Relaxed point defects in Sr3P2 (R-3)

Each is one defect in a periodic cell, named by the atoms that it adds and removes. Nearby atoms may have rearranged, and its site needn't be the most stable one. Unless it was free, the lattice is the bulk crystal's, which may come from another functional.

One interstitial Sr atom (P64Sr97, charge +2), relaxed in r2SCAN:
161
Lattice="12.8254 7.4048 10.1266 -12.8254 7.4048 10.1266 0 -14.8095 10.1266" pbc="T T T"
Sr -0.001 0 4.133
P 0.02 -7.362 5.069
P -6.388 3.661 5.069
P 6.363 3.7 5.069
Sr -1.716 -2.338 6.229
Sr 2.88 -0.316 6.229
Sr -1.169 2.653 6.228
Sr 1.414 -5.633 7.039
P 3.292 -3.209 7.013
P -4.427 -1.248 7.013
Sr -5.588 1.59 7.039
Sr 4.169 4.043 7.039
P 1.131 4.456 7.013
P -0.002 0 7.252
P -1.163 -4.467 8.254
Sr -4.218 -4.083 8.282
Sr 5.642 -1.611 8.282
P 4.448 1.227 8.254
P -3.289 3.24 8.254
Sr -1.429 5.693 8.281
Sr 1.053 -2.394 9.025
Sr -2.602 0.283 9.026
Sr 1.544 2.11 9.026
Sr -1.549 -9.573 11.192
Sr 2.612 -7.662 11.173
Sr -1.049 -5.051 11.212
Sr -7.943 1.567 11.174
Sr 4.896 1.618 11.212
Sr -3.852 3.432 11.212
Sr 9.062 3.446 11.192
Sr -7.518 6.126 11.192
Sr 5.327 6.094 11.174
Sr 1.462 -12.896 11.555
Sr -11.9 5.18 11.556
Sr 10.434 7.714 11.554
P 3.292 -10.586 11.996
P 1.164 -2.989 11.997
P -3.173 0.485 11.997
P -10.816 2.44 11.996
P 2.004 2.504 11.997
P 7.519 8.145 11.997
P -4.375 -8.673 12.09
Sr -5.561 -5.831 12.086
Sr 4.192 -3.378 12.059
Sr -5.023 -1.943 12.06
Sr 7.827 -1.9 12.085
P 9.695 0.549 12.09
Sr 0.828 5.32 12.06
Sr -2.271 7.73 12.085
P -5.326 8.123 12.09
P 0.004 -7.481 12.69
P -6.483 3.735 12.691
P 6.474 3.745 12.691
P -1.069 -12.11 13.235
Sr 5.581 -8.991 13.243
Sr -1.385 -1.778 13.21
Sr -10.579 -0.34 13.243
Sr 2.23 -0.31 13.21
Sr -0.849 2.087 13.211
P 11.018 5.13 13.236
P -9.954 6.978 13.236
Sr 4.993 9.33 13.243
Sr -4.166 -11.5 13.265
P 4.401 -6.188 13.25
P -3.233 -4.206 13.252
P -7.562 -0.719 13.251
P 5.257 -0.696 13.252
Sr 12.039 2.143 13.265
P -2.028 4.902 13.252
P 3.156 6.907 13.252
Sr -7.878 9.356 13.265
Sr 1.133 -9.885 14.114
Sr 1.538 -5.294 14.127
Sr -5.356 1.313 14.127
Sr -9.13 3.96 14.115
Sr 3.814 3.98 14.128
Sr 7.991 5.925 14.115
Sr -2.607 -7.129 14.161
Sr 7.475 1.308 14.161
Sr -4.872 5.82 14.161
P -0.002 0 15.149
Sr -7.901 -5.801 16.23
Sr 4.837 -5.808 16.221
Sr -3.781 -3.964 16.238
Sr 8.972 -3.941 16.231
Sr -7.45 -1.287 16.222
Sr 5.321 -1.291 16.238
Sr -1.545 5.255 16.238
Sr 2.609 7.094 16.222
Sr -1.075 9.741 16.23
Sr -5.055 -9.325 17.142
Sr 7.755 -9.331 17.143
P -3.191 -6.92 17.137
P 9.59 -6.905 17.104
P -10.778 -4.855 17.104
P 1.984 -4.897 17.094
Sr -11.96 -2.054 17.143
Sr 0.835 -2.08 17.11
Sr -2.221 0.316 17.11
Sr 10.601 0.286 17.143
P -5.235 0.729 17.095
P 7.586 0.698 17.137
Sr 1.382 1.763 17.111
P 3.247 4.168 17.095
P -4.399 6.221 17.137
Sr -5.551 9.038 17.142
Sr 4.2 11.382 17.143
P 1.183 11.759 17.104
P -6.373 -3.683 17.704
P 6.374 -3.677 17.703
P -0.005 7.359 17.703
Sr -10.589 -7.721 18.099
Sr 11.978 -5.31 18.099
Sr -1.394 13.029 18.098
P -7.6 -8.121 18.341
P 5.21 -8.112 18.321
Sr 2.202 -7.68 18.327
Sr -0.851 -5.293 18.312
P -1.998 -2.485 18.328
P 10.83 -2.519 18.341
P -9.633 -0.457 18.32
P 3.149 -0.487 18.328
Sr -7.755 1.931 18.328
Sr 5.007 1.911 18.313
P -1.155 2.971 18.329
Sr -4.161 3.382 18.312
Sr 5.548 5.748 18.328
P 4.418 8.569 18.321
P -3.236 10.64 18.341
Sr -8.947 -3.351 19.149
Sr 1.569 9.421 19.149
Sr -5.364 -6.082 19.221
Sr 7.373 -6.072 19.15
Sr 3.771 -3.42 19.192
Sr -4.849 -1.557 19.193
Sr 7.946 -1.604 19.221
Sr 1.074 4.977 19.193
Sr -2.587 7.684 19.22
P -0.02 -7.361 20.284
P -6.367 3.696 20.284
P 6.383 3.664 20.285
Sr -1.547 -2.119 21.313
Sr 2.606 -0.28 21.314
Sr -1.064 2.397 21.314
Sr 1.365 -5.625 22.229
P 3.236 -3.223 22.18
P -4.411 -1.194 22.18
Sr -5.556 1.628 22.229
Sr 4.186 3.996 22.229
P 1.17 4.415 22.18
P -0.002 0 22.811
P -1.199 -4.416 23.405
Sr -4.216 -4.004 23.379
Sr 5.573 -1.648 23.379
P 4.421 1.171 23.405
P -3.227 3.244 23.406
Sr -1.362 5.651 23.379
Sr 1.059 -2.417 24.252
Sr -2.625 0.29 24.252
Sr 1.561 2.126 24.252
P -0.001 -0.001 30.16

One interstitial P atom (P65Sr96, charge -3), relaxed in r2SCAN:
161
Lattice="12.8254 7.4048 10.1266 -12.8254 7.4048 10.1266 0 -14.8095 10.1266" pbc="T T T"
P 0 -0.001 0.101
P 0.001 -0.001 4.323
Sr -1.436 -1.938 5.984
Sr 2.396 -0.277 5.983
Sr -0.96 2.212 5.983
Sr 1.355 -5.631 6.967
P 3.237 -3.271 6.969
P -4.45 -1.169 6.969
Sr -5.553 1.641 6.965
Sr 4.198 3.988 6.966
P 1.213 4.438 6.969
P 0 -0.001 8.011
Sr -4.139 -3.961 8.103
Sr 5.499 -1.605 8.103
Sr -1.36 5.564 8.102
P -1.157 -4.458 8.21
P 4.438 1.226 8.209
P -3.282 3.23 8.209
Sr 1.067 -2.439 9.111
Sr -2.645 0.295 9.11
Sr 1.578 2.142 9.11
P -6.398 -3.681 10.095
P 6.387 -3.701 10.095
P 0.01 7.381 10.095
Sr -1.557 -9.395 11.116
Sr 8.915 3.349 11.116
Sr -7.358 6.045 11.116
Sr 2.619 -7.686 11.177
Sr -1.071 -4.981 11.178
Sr -7.965 1.575 11.176
Sr 4.848 1.562 11.177
Sr -3.777 3.417 11.178
Sr 5.346 6.109 11.176
P -4.48 -8.534 11.973
P 9.631 0.387 11.974
P -5.151 8.146 11.974
P 3.247 -10.615 12.073
Sr -5.578 -5.75 12.062
Sr 4.18 -3.392 12.067
P 1.179 -3.001 12.105
Sr 7.769 -1.956 12.062
Sr -5.028 -1.924 12.067
P -3.187 0.479 12.105
P -10.815 2.495 12.072
P 2.009 2.52 12.105
Sr 0.847 5.315 12.066
Sr -2.191 7.705 12.062
P 7.569 8.118 12.072
Sr 1.305 -13.125 12.392
Sr -12.018 5.431 12.392
Sr 10.713 7.691 12.392
P 0.024 -7.33 12.627
P -6.359 3.643 12.627
P 6.335 3.685 12.627
Sr -4.214 -11.364 13.156
P -1.293 -11.444 13.239
Sr 5.571 -9.036 13.248
Sr -1.381 -1.767 13.229
Sr -10.609 -0.307 13.247
Sr 2.221 -0.314 13.228
Sr 11.948 2.032 13.157
Sr -0.839 2.079 13.229
P 10.557 4.602 13.239
P -9.264 6.841 13.239
Sr -7.733 9.33 13.158
Sr 5.039 9.341 13.247
P 4.438 -6.202 13.268
P -3.251 -4.181 13.267
P -7.59 -0.743 13.267
P 5.245 -0.725 13.267
P -1.995 4.905 13.267
P 3.151 6.944 13.267
Sr 1.028 -9.751 14.12
Sr -2.598 -7.203 14.092
Sr 1.564 -5.28 14.139
Sr -5.354 1.285 14.139
Sr 7.536 1.351 14.092
Sr -8.959 3.984 14.12
Sr 3.79 3.994 14.138
Sr -4.939 5.849 14.092
Sr 7.93 5.766 14.12
P 0 -0.001 15.19
Sr -7.998 -5.826 16.242
Sr 4.892 -5.833 16.25
Sr -3.805 -3.994 16.223
Sr 9.044 -4.014 16.242
Sr -7.497 -1.321 16.25
Sr 5.361 -1.299 16.223
Sr -1.556 5.292 16.223
Sr 2.605 7.152 16.249
Sr -1.046 9.839 16.242
Sr -5.003 -9.335 17.105
Sr 7.827 -9.344 17.121
P -3.139 -6.919 17.067
P 9.692 -6.935 17.121
P -10.852 -4.927 17.121
P 2.022 -4.903 17.125
Sr -12.005 -2.107 17.121
Sr 0.853 -2.092 17.117
Sr -2.238 0.306 17.117
Sr 10.585 0.334 17.105
P -5.256 0.699 17.125
P 7.56 0.741 17.068
Sr 1.385 1.784 17.117
P 3.234 4.202 17.125
P -4.422 6.177 17.068
Sr -5.582 8.999 17.106
Sr 4.179 11.45 17.12
P 1.16 11.861 17.12
P -6.427 -3.714 17.714
P 6.429 -3.71 17.714
P -0.002 7.423 17.714
P -7.558 -8.105 18.278
P 5.28 -8.124 18.317
Sr 2.251 -7.745 18.29
Sr -0.834 -5.342 18.289
P -1.995 -2.51 18.313
P 10.798 -2.493 18.278
P -9.674 -0.513 18.318
P 3.171 -0.474 18.313
Sr -7.832 1.922 18.29
Sr 5.043 1.948 18.289
P -1.175 2.982 18.313
Sr -4.208 3.392 18.289
Sr 5.581 5.821 18.289
P 4.395 8.634 18.316
P -3.239 10.598 18.279
Sr -10.595 -7.713 18.445
Sr 11.976 -5.32 18.446
Sr -1.381 13.031 18.445
Sr -5.315 -6.111 19.148
Sr 7.949 -1.548 19.147
Sr -2.633 7.658 19.148
Sr 7.53 -6.115 19.225
Sr -9.06 -3.465 19.226
Sr 3.823 -3.419 19.185
Sr -4.873 -1.602 19.185
Sr 1.049 5.02 19.185
Sr 1.531 9.578 19.225
Sr -1.532 -2.128 21.291
Sr 2.608 -0.263 21.291
Sr -1.076 2.39 21.291
Sr 1.4 -5.625 22.155
P 3.242 -3.202 22.154
P -4.393 -1.208 22.154
Sr -5.571 1.599 22.156
Sr 4.171 4.025 22.155
P 1.151 4.408 22.154
P 0 0 22.765
Sr -4.147 -4.024 23.349
Sr 5.558 -1.58 23.349
P -1.126 -4.412 23.378
P 4.383 1.23 23.378
P -3.257 3.18 23.378
Sr -1.411 5.603 23.35
Sr 1.08 -2.383 24.262
Sr -2.604 0.256 24.262
Sr 1.523 2.126 24.262
P -6.363 -3.707 25.29
P 6.392 -3.658 25.289
P -0.027 7.364 25.29
